Relaxed crystal structures

Co2Se2ICl (Pmm2), relaxed in r2SCAN+rVV10:
{"group": "Pmm2", "cell": {"a": 3.504, "b": 4.695, "c": 7.813}, "sites": [["Co", "1a", 0, 0, 0], ["Co", "1d", 0.5, 0.5, 0.2658], ["Se", "1b", 0, 0.5, 0.0648], ["Se", "1c", 0.5, 0, 0.2], ["I", "1b", 0, 0.5, 0.5017], ["Cl", "1c", 0.5, 0, 0.8067]]}

CoSeCl (Pmmn), relaxed in r2SCAN+rVV10:
{"group": "Pmmn", "origin": 1, "cell": {"a": 3.37, "b": 4.732, "c": 7.099}, "sites": [["Co", "2a", 0, 0, 0.8534], ["Se", "2b", 0, 0.5, 0.9211], ["Cl", "2b", 0, 0.5, 0.3612]]}

KCo2Se2Br2 (Immm), relaxed in r2SCAN+rVV10:
{"group": "Immm", "cell": {"a": 3.532, "b": 4.783, "c": 18.208}, "sites": [["K", "2d", 0.5, 0, 0.5], ["Co", "4i", 0, 0, 0.1971], ["Se", "4j", 0.5, 0, 0.2843], ["Br", "4j", 0.5, 0, 0.0956]]}

CoSeBr2 (Immm), relaxed in r2SCAN+rVV10:
{"group": "Immm", "cell": {"a": 3.315, "b": 4.882, "c": 11.239}, "sites": [["Co", "2a", 0, 0, 0], ["Se", "2d", 0.5, 0, 0.5], ["Br", "4j", 0.5, 0, 0.1509]]}

CoTeSeCl (C2/m), relaxed in r2SCAN+rVV10:
{"group": "C2/m", "cell": {"a": 18.647, "b": 3.283, "c": 5.719, "beta": 95}, "sites": [["Co", "4i", 0.3336, 0, 0.0331], ["Se", "4i", 0.2212, 0, 0.2019], ["Cl", "4i", 0.8783, 0, 0.2896], ["Te", "4i", 0.4469, 0, 0.8132]]}

CoTeSeBr2 (Pm), relaxed in r2SCAN+rVV10:
{"group": "Pm", "cell": {"a": 6.186, "b": 3.382, "c": 6.396, "beta": 110.51}, "sites": [["Co", "1a", 0, 0, 0], ["Te", "1a", 0.3274, 0, 0.835], ["Se", "1a", 0.696, 0, 0.157], ["Br", "1b", 0.1885, 0.5, 0.2658], ["Br", "1b", 0.819, 0.5, 0.7278]]}

CoSe2Cl2 (P2/m), relaxed in r2SCAN+rVV10:
{"group": "P2/m", "cell": {"a": 5.871, "b": 3.258, "c": 5.959, "beta": 109.49}, "sites": [["Co", "1a", 0, 0, 0], ["Se", "2m", 0.6688, 0, 0.1583], ["Cl", "2n", 0.1699, 0.5, 0.2617]]}

CoTeSeCl2 (Cm), relaxed in r2SCAN+rVV10:
{"group": "Cm", "cell": {"a": 12.162, "b": 13.033, "c": 5.989, "beta": 103.53}, "sites": [["Co", "4b", 0, 0.1211, 0], ["Co", "4b", 0.0041, 0.3759, 0.9989], ["Te", "4b", 0.3285, 0.1106, 0.1805], ["Te", "4b", 0.3294, 0.3855, 0.1771], ["Se", "4b", 0.1561, 0.1022, 0.8354], ["Se", "4b", 0.1674, 0.3644, 0.8378], ["Cl", "2a", 0.0757, 0, 0.2917], ["Cl", "2a", 0.4336, 0, 0.7456], ["Cl", "2a", 0.5787, 0, 0.2513], ["Cl", "2a", 0.9136, 0, 0.7294], ["Cl", "4b", 0.0724, 0.2561, 0.2596], ["Cl", "4b", 0.423, 0.2412, 0.7437]]}

CoSe2Cl2 (P2/m), relaxed in HSE06+D3:
{"group": "P2/m", "cell": {"a": 5.791, "b": 3.229, "c": 5.958, "beta": 110.12}, "sites": [["Co", "1a", 0, 0, 0], ["Se", "2m", 0.6699, 0, 0.1597], ["Cl", "2n", 0.1757, 0.5, 0.2643]]}
